Relaxed structures: In0.1875Al0.8125P/In0.0625Al0.25Ga0.6875P on AlP0.75Sb0.25(110)

Each layer is strained to the substrate's lattice, and an alloy is one quasirandom cell.

Bulk In0.1875Al0.8125P, strained in its (110) plane (In0.1875Al0.8125P), relaxed in r2SCAN+rVV10:
{"group": "Pmm2", "cell": {"a": 7.751, "b": 7.975, "c": 11.278}, "sites": [["Al", "1b", 0, 0.5, 0.9986], ["Al", "1c", 0.5, 0, 0.5006], ["Al", "1c", 0.5, 0, 0.9998], ["Al", "1d", 0.5, 0.5, 0.4996], ["Al", "1d", 0.5, 0.5, 0.9992], ["Al", "4i", 0.2557, 0.2519, 0.7514], ["Al", "4i", 0.2564, 0.2518, 0.2468], ["In", "1a", 0, 0, 0.4984], ["In", "1a", 0, 0, 0.9983], ["In", "1b", 0, 0.5, 0.4984], ["P", "2e", 0.2619, 0, 0.6337], ["P", "2e", 0.2638, 0, 0.1314], ["P", "2f", 0.2517, 0.5, 0.1237], ["P", "2f", 0.2636, 0.5, 0.6317], ["P", "2g", 0, 0.2501, 0.3601], ["P", "2g", 0, 0.2625, 0.8685], ["P", "2h", 0.5, 0.2498, 0.8799], ["P", "2h", 0.5, 0.2513, 0.3781]]}

Bulk In0.0625Al0.25Ga0.6875P, strained in its (110) plane (4 Al, 11 Ga, 1 In and 16 P atoms), relaxed in r2SCAN+rVV10:
32
Lattice="7.9748 0 0 0 11.278 0 0 0 7.6188" pbc="T T T"
Al 0 0.004 0.95
P 2.005 4.265 0.951
P 5.969 4.267 0.952
Al 0.002 5.631 0.953
Ga 3.985 5.613 0.952
P 1.992 9.887 0.952
P 5.984 9.889 0.956
Ga 3.987 11.264 0.951
P 0 1.512 2.771
Ga 2.011 2.83 2.844
Ga 5.963 2.83 2.844
P 3.99 7.035 2.842
Ga 2.018 8.419 2.838
Al 5.963 8.418 2.838
P 3.987 1.421 2.858
P 0.001 7.066 2.856
P 1.996 4.247 4.762
P 5.979 4.248 4.762
Al 0.002 5.628 4.761
Ga 3.986 5.62 4.762
P 2.09 9.797 4.762
P 5.88 9.796 4.76
In 7.973 11.245 4.762
Ga 3.986 11.258 4.764
P 3.986 1.423 6.666
Ga 2.011 2.83 6.679
Ga 5.963 2.831 6.679
P 3.988 7.034 6.682
P 0.001 7.064 6.667
Ga 2.016 8.419 6.685
Ga 5.96 8.422 6.686
P 0.001 1.513 6.751

A superlattice of the two layers (34 Al, 22 Ga, 8 In and 64 P atoms), relaxed in r2SCAN:
128
Lattice="7.9748 0 0 0 11.278 0 0 0 30.739" pbc="T T T"
P 1.998 4.061 1.023
P 5.975 4.061 1.023
In 3.986 5.607 1.025
In 7.974 5.613 0.99
P 2.092 9.781 0.997
P 5.881 9.781 0.998
Al 3.986 11.244 0.998
In 7.974 11.245 1.019
P 3.987 1.38 2.95
Al 2.007 2.767 2.995
Al 5.967 2.767 2.995
P -0.001 7.137 3.027
Al 2.006 8.466 2.984
Al 5.967 8.466 2.984
P -0.001 1.467 3.066
P 3.987 7.124 3.055
P 2.004 4.256 4.876
P 5.97 4.257 4.876
Al 0 5.636 4.874
Al 3.987 5.626 4.882
P 1.991 9.916 4.878
P 5.983 9.915 4.878
Al 0 11.266 4.893
Al 3.987 11.259 4.876
P 0 1.474 6.719
P 0 7.137 6.722
P 3.987 7.113 6.717
P 3.987 1.389 6.796
Al 2.008 2.777 6.763
Al 5.966 2.777 6.763
Al 2.009 8.464 6.768
Al 5.966 8.464 6.768
P 1.994 4.055 8.748
P 5.98 4.055 8.748
P 2.094 9.787 8.747
P 5.881 9.787 8.747
Al 3.987 11.252 8.743
In 0 5.617 8.759
In 3.987 5.616 8.767
In 0 11.25 8.763
P 3.988 1.382 10.691
Al 2.01 2.773 10.728
Al 5.966 2.773 10.728
Al 2.011 8.473 10.731
Al 5.965 8.473 10.731
P 0 1.472 10.81
P 0 7.15 10.789
P 3.988 7.121 10.813
P 2.001 4.263 12.601
P 5.975 4.262 12.601
Al 0.001 5.64 12.628
P 1.994 9.911 12.628
P 5.982 9.911 12.627
Al 0.001 11.273 12.647
Al 3.988 11.269 12.622
Al 3.988 5.635 12.651
P 0.002 1.45 14.518
P 3.988 1.446 14.512
Al 1.995 2.819 14.508
Al 5.982 2.819 14.51
P 0.001 7.078 14.533
P 3.988 7.091 14.531
Al 1.994 8.457 14.523
Al 5.983 8.459 14.523
Al 0.001 0.01 16.404
Ga 3.987 0.002 16.423
P 1.999 4.268 16.399
P 5.977 4.269 16.4
Al 0.002 5.639 16.429
Ga 3.987 5.629 16.406
P 1.991 9.899 16.425
P 5.986 9.901 16.428
P 0 1.526 18.218
P 3.988 1.435 18.328
Ga 2.011 2.844 18.307
Ga 5.964 2.845 18.307
P 3.992 7.036 18.307
P 0.001 7.073 18.33
Ga 2.02 8.425 18.308
Al 5.963 8.425 18.306
P 1.995 4.255 20.231
P 5.981 4.256 20.23
Al 0.002 5.637 20.232
Ga 3.986 5.627 20.227
P 2.091 9.806 20.229
P 5.88 9.805 20.225
Ga 3.987 11.267 20.233
In 7.973 11.255 20.211
P 3.986 1.43 22.138
Ga 2.009 2.837 22.148
Ga 5.965 2.837 22.149
P 3.988 7.044 22.143
P 0.001 7.073 22.136
P 0.001 1.516 22.207
Ga 2.015 8.43 22.154
Ga 5.961 8.432 22.154
Al 0 0.014 24.03
P 2.004 4.272 24.043
P 5.97 4.273 24.044
Al 0.002 5.637 24.035
Ga 3.985 5.62 24.028
P 1.991 9.895 24.044
P 5.985 9.896 24.048
Ga 3.987 11.275 24.047
P -0.001 1.524 25.847
Ga 2.008 2.842 25.945
Ga 5.965 2.842 25.945
P 3.99 7.04 25.916
P 7.974 7.064 25.938
Ga 2.016 8.421 25.93
Al 5.964 8.421 25.929
P 3.987 1.436 25.957
Al 0.001 5.636 27.85
Ga 3.985 5.619 27.827
P 2.09 9.813 27.848
P 5.879 9.811 27.846
In 7.972 11.247 27.829
P 1.999 4.252 27.877
P 5.974 4.253 27.876
Ga 3.986 11.261 27.853
P -0.001 7.135 29.694
P 3.986 7.061 29.702
P 3.985 1.374 29.789
P 7.973 1.542 29.784
Ga 2.025 2.794 29.773
Ga 5.947 2.795 29.772
Ga 2.034 8.435 29.767
Ga 5.94 8.435 29.768
